Relaxed surfaces of CuFeGa4O8 (P-1)

Miller indices refer to the conventional cell with roughly a = 12.2 Å, b = 3.0 Å, c = 18.6 Å, alpha = 90.0°, beta = 122.5°, gamma = 90.0°. A slab's termination, or an adsorbate's site, needn't be the most stable one. Unless it was free, the lattice is the bulk crystal's, which may come from another functional.

A (001) slab (8 Cu, 8 Fe, 32 Ga and 64 O atoms), relaxed in r2SCAN+U with the first 44 atoms held:
112
Lattice="6.0828 0 0 -0.3198 11.9992 0 0 0 29.0747" pbc="T T F"
O 1.373 7.809 11.529
O 4.415 7.809 11.529
O 0.024 1.789 11.557
O 3.066 1.789 11.557
O 1.556 3.835 12.732
O 4.597 3.835 12.732
O -0.146 9.831 12.712
O 2.895 9.831 12.712
Ga -0.037 2.539 13.313
Ga 3.005 2.539 13.313
Cu 2.2 5.575 13.339
Cu 5.242 5.575 13.339
Ga 1.318 8.576 13.3
Ga 4.359 8.576 13.3
Cu 0.477 11.558 13.329
Cu 3.519 11.558 13.329
O 1.433 1.294 13.922
O 4.474 1.294 13.922
O 2.786 7.325 13.852
O 5.828 7.325 13.852
O 2.951 3.29 15.075
O 5.992 3.29 15.075
O 1.256 9.325 15.088
O 4.297 9.325 15.088
Ga 1.544 0.716 15.713
Ga 4.585 0.716 15.713
Fe -0.135 6.755 15.683
Fe 2.906 6.755 15.683
O -0.302 11.689 15.824
O 2.739 11.689 15.824
O 1.365 5.7 15.852
O 4.406 5.7 15.852
Fe 1.42 3.758 16.205
Fe 4.461 3.758 16.205
Ga 2.77 9.785 16.202
Ga 5.811 9.785 16.202
O 1.485 1.898 17.119
O 4.526 1.898 17.119
O 2.784 7.995 17.089
O 5.826 7.995 17.089
O -0.063 4.004 17.627
O 2.979 4.004 17.627
O 1.237 10.102 17.598
O 4.278 10.102 17.598
O 0.891 8.727 6.888
O 3.933 8.727 6.888
O 1.496 2.005 7.132
O 4.538 2.005 7.132
O -0.026 4.629 7.327
O 3.016 4.629 7.327
O 2.294 11.235 7.398
O 5.336 11.235 7.398
Ga 1.096 0.241 7.634
Ga 4.137 0.241 7.634
Ga 2.407 9.224 7.643
Ga 5.449 9.224 7.643
Ga -0.021 2.79 8.057
Ga 3.021 2.79 8.057
Ga 1.495 5.31 8.1
Ga 4.537 5.31 8.1
O 1.453 6.744 9.132
O 4.495 6.744 9.132
O 0.217 1.146 9.18
O 3.258 1.146 9.18
O 1.52 3.593 9.296
O 4.561 3.593 9.296
O -0.223 9.097 9.501
O 2.819 9.097 9.501
Ga -0.112 7.337 10.351
Ga 2.93 7.337 10.351
Ga 1.579 1.18 10.561
Ga 4.621 1.18 10.561
O 1.276 11.315 10.726
O 4.317 11.315 10.726
Ga -0.257 10.242 10.887
Ga 2.785 10.242 10.887
Ga 1.446 4.441 10.974
Ga 4.488 4.441 10.974
O -0.069 5.434 10.973
O 2.973 5.434 10.973
Ga 2.97 2.169 18.445
Ga 6.011 2.169 18.445
Fe 1.271 8.178 18.444
Fe 4.312 8.178 18.444
O 0.056 0.284 18.903
O 3.098 0.284 18.903
O 1.467 6.249 18.893
O 4.508 6.249 18.893
Ga 1.261 11.244 19.089
Ga 4.303 11.244 19.089
Fe -0.066 5.182 19.157
Fe 2.975 5.182 19.157
O 1.417 2.678 19.552
O 4.458 2.678 19.552
O 2.762 8.705 19.557
O 5.804 8.705 19.557
O 1.519 10.778 20.92
O 4.56 10.778 20.92
O 0.288 4.765 21.028
O 3.33 4.765 21.027
Ga 1.048 3.072 21.346
Ga 4.09 3.072 21.346
Ga 2.349 9.123 21.321
Ga 5.39 9.123 21.321
Cu 2.287 0.468 21.63
Cu 5.329 0.468 21.63
Cu 0.615 6.488 21.662
Cu 3.657 6.488 21.662
O 2.56 2.277 22.077
O 5.601 2.277 22.077
O 0.822 8.321 22.065
O 3.863 8.321 22.065

A (001) slab (8 Cu, 8 Fe, 32 Ga and 64 O atoms), relaxed in r2SCAN+U:
112
Lattice="6.0828 0 0 -0.3198 11.9992 0 0 0 29.7499" pbc="T T F"
O 0.104 1.721 7.278
O 3.145 1.721 7.278
O 1.446 7.842 7.29
O 4.488 7.842 7.29
O 1.609 4.407 7.835
O 4.65 4.407 7.835
O -0.104 10.428 7.962
O 2.937 10.428 7.962
Fe 0.074 3.302 8.149
Fe 3.115 3.302 8.149
Fe 1.499 6.306 8.236
Fe 4.54 6.306 8.236
Ga 1.418 9.347 8.242
Ga 4.459 9.347 8.242
Ga 0.157 0.288 8.339
Ga 3.199 0.288 8.339
O 1.669 0.429 9.392
O 4.71 0.429 9.392
O -0.028 6.463 9.361
O 3.014 6.463 9.361
O 0.16 2.848 10.125
O 3.202 2.848 10.125
O 1.506 8.882 10.128
O 4.547 8.882 10.128
Cu 0.568 4.698 10.654
Cu 3.609 4.698 10.654
Cu 1.974 10.684 10.798
Cu 5.015 10.684 10.798
Ga 1.608 1.709 10.924
Ga 4.65 1.709 10.924
Ga -0.099 7.696 10.912
Ga 2.943 7.696 10.912
O 0.016 0.453 11.541
O 3.057 0.453 11.541
O 1.365 6.45 11.513
O 4.406 6.45 11.513
O 1.541 2.542 12.629
O 4.582 2.542 12.629
O -0.148 8.541 12.611
O 2.894 8.541 12.611
Ga 1.478 5.828 13.247
Ga 4.519 5.828 13.247
Ga -0.194 11.835 13.274
Ga 2.847 11.835 13.274
O -0.045 4.818 13.396
O 2.997 4.818 13.396
O 1.323 10.818 13.416
O 4.365 10.818 13.416
Ga 0.013 2.919 13.748
Ga 3.054 2.919 13.748
Ga 1.367 8.91 13.739
Ga 4.408 8.91 13.739
O 0.045 1.105 14.607
O 3.087 1.105 14.607
O 1.403 7.092 14.588
O 4.444 7.092 14.588
O -0.171 9.169 15.143
O 2.87 9.169 15.143
O 1.513 3.182 15.161
O 4.554 3.182 15.161
Ga 1.548 1.364 16.011
Ga 4.59 1.364 16.011
Ga -0.139 7.355 16.002
Ga 2.903 7.355 16.002
O 1.272 11.455 16.334
O 4.314 11.455 16.334
O -0.082 5.456 16.354
O 2.96 5.456 16.354
Ga 1.438 4.446 16.503
Ga 4.479 4.446 16.503
Ga -0.252 10.438 16.476
Ga 2.79 10.438 16.476
O 0.021 1.733 17.139
O 3.063 1.733 17.139
O 1.374 7.732 17.121
O 4.416 7.732 17.121
O 1.551 3.824 18.237
O 4.592 3.824 18.237
O -0.142 9.821 18.209
O 2.9 9.821 18.209
Ga -0.027 2.578 18.838
Ga 3.014 2.578 18.838
Ga 1.307 8.565 18.826
Ga 4.349 8.565 18.826
Cu 0.622 11.589 18.951
Cu 3.663 11.589 18.951
Cu 2.348 5.576 19.096
Cu 5.389 5.576 19.096
O 1.41 1.392 19.622
O 4.451 1.392 19.622
O 2.755 7.426 19.625
O 5.797 7.426 19.625
O -0.099 3.811 20.389
O 2.943 3.811 20.389
O 1.246 9.845 20.358
O 4.288 9.845 20.358
Ga 2.758 9.986 21.411
Ga 5.8 9.986 21.411
Ga 1.498 0.927 21.507
Ga 4.539 0.927 21.507
Fe 1.417 3.968 21.514
Fe 4.458 3.968 21.514
Fe 2.842 6.972 21.601
Fe 5.883 6.972 21.601
O 2.7 11.845 21.788
O 5.741 11.845 21.788
O 1.307 5.867 21.915
O 4.348 5.867 21.915
O 1.469 2.432 22.46
O 4.51 2.432 22.46
O 2.811 8.553 22.472
O 5.853 8.553 22.472

A (10-1) slab (8 Cu, 8 Fe, 32 Ga and 64 O atoms), relaxed in r2SCAN+U with the first 44 atoms held:
112
Lattice="6.0828 0 0 -2.8477 16.1816 0 0 0 26.0863" pbc="T T F"
Ga 1.544 1.559 10.928
Ga 4.585 1.559 10.928
Ga 0.124 9.627 10.93
Ga 3.165 9.627 10.93
O 1.433 3.279 11.694
O 4.474 3.279 11.694
O 0.02 11.33 11.702
O 3.062 11.33 11.702
O 1.485 0.036 11.953
O 4.526 0.036 11.953
O 0.045 8.137 12.01
O 3.087 8.137 12.01
Ga 1.551 6.727 12.125
Ga 4.593 6.727 12.125
Ga 0.146 14.796 12.119
Ga 3.187 14.796 12.119
O 0.024 5.577 12.438
O 3.066 5.577 12.438
O -1.382 13.639 12.458
O 1.659 13.639 12.458
Ga -0.037 3.751 12.997
Ga 3.005 3.751 12.997
Ga -1.444 11.782 13.012
Ga 1.598 11.782 13.012
O -0.091 1.92 13.555
O 2.951 1.92 13.555
O -1.5 9.939 13.586
O 1.542 9.939 13.586
Fe 1.42 0.746 13.901
Fe 4.461 0.746 13.901
Ga 0.014 8.809 13.915
Ga 3.055 8.809 13.915
O 1.513 7.382 14.037
O 4.554 7.382 14.037
O 0.131 15.487 13.993
O 3.172 15.487 13.993
O 1.556 4.191 14.347
O 4.597 4.191 14.347
O 0.129 12.197 14.315
O 3.17 12.197 14.315
Ga 1.429 5.897 15.116
Ga 4.47 5.897 15.116
Fe 0.009 13.957 15.076
Fe 3.051 13.957 15.076
O 4.656 2.338 7.427
O 0.197 10.426 7.433
O 1.547 2.234 7.46
O 3.167 10.331 7.479
Ga 0.102 1.176 7.946
Ga 1.72 9.262 7.942
Ga 3.006 1.239 7.955
Ga 4.855 4 7.98
O 3.121 7.888 7.962
O 0.07 8.074 7.986
Ga -1.458 9.327 7.953
Ga 0.403 12.086 7.987
O -1.338 15.982 7.983
O 1.695 16.169 8.003
O 0.23 4.958 8.39
O 1.864 13.04 8.391
O 3.304 4.82 8.497
O -1.149 12.896 8.511
Ga 3.101 6.55 9.135
Ga 0.052 6.657 9.124
Ga -1.35 14.63 9.14
Ga 1.685 14.74 9.126
O 0.01 1.546 9.886
O 3.059 1.557 9.89
O -1.402 9.61 9.895
O 1.631 9.596 9.891
Cu 1.044 4.109 9.955
Cu 2.684 12.187 9.962
Cu 3.752 4.151 10.204
O 1.575 6.581 10.183
O 4.629 6.638 10.198
Cu -0.689 12.231 10.22
O 3.207 14.633 10.183
O 0.181 14.693 10.197
Cu 2.239 3.287 15.845
O 3.019 8.911 15.837
Cu 3.86 11.399 15.827
O 1.35 0.807 15.864
O 4.403 0.857 15.87
O -0.009 8.98 15.85
Cu 0.517 11.424 16.029
Cu 5.01 3.325 16.051
O -0.077 5.942 16.166
O 2.957 5.922 16.162
O -1.489 13.99 16.17
O 1.559 13.997 16.173
Ga 1.514 8.895 16.905
Ga -1.535 9.004 16.894
Fe -0.142 0.809 16.972
Fe 2.895 0.91 16.96
O -1.742 10.737 17.523
O 2.657 2.687 17.576
O 1.328 10.608 17.612
O -0.332 2.58 17.658
Ga 1.125 3.518 18.093
Ga 3.01 6.239 18.103
Ga -0.17 6.313 18.116
O 1.491 7.5 18.059
O 4.524 7.687 18.084
Ga 2.791 11.526 18.091
O 3.032 15.581 18.146
Fe -1.441 14.273 18.155
Fe 1.468 14.356 18.151
O -0.051 15.734 18.16
O 4.466 5.257 18.609
O 0.032 13.284 18.604
O 1.35 5.171 18.656
O 3.003 13.156 18.704
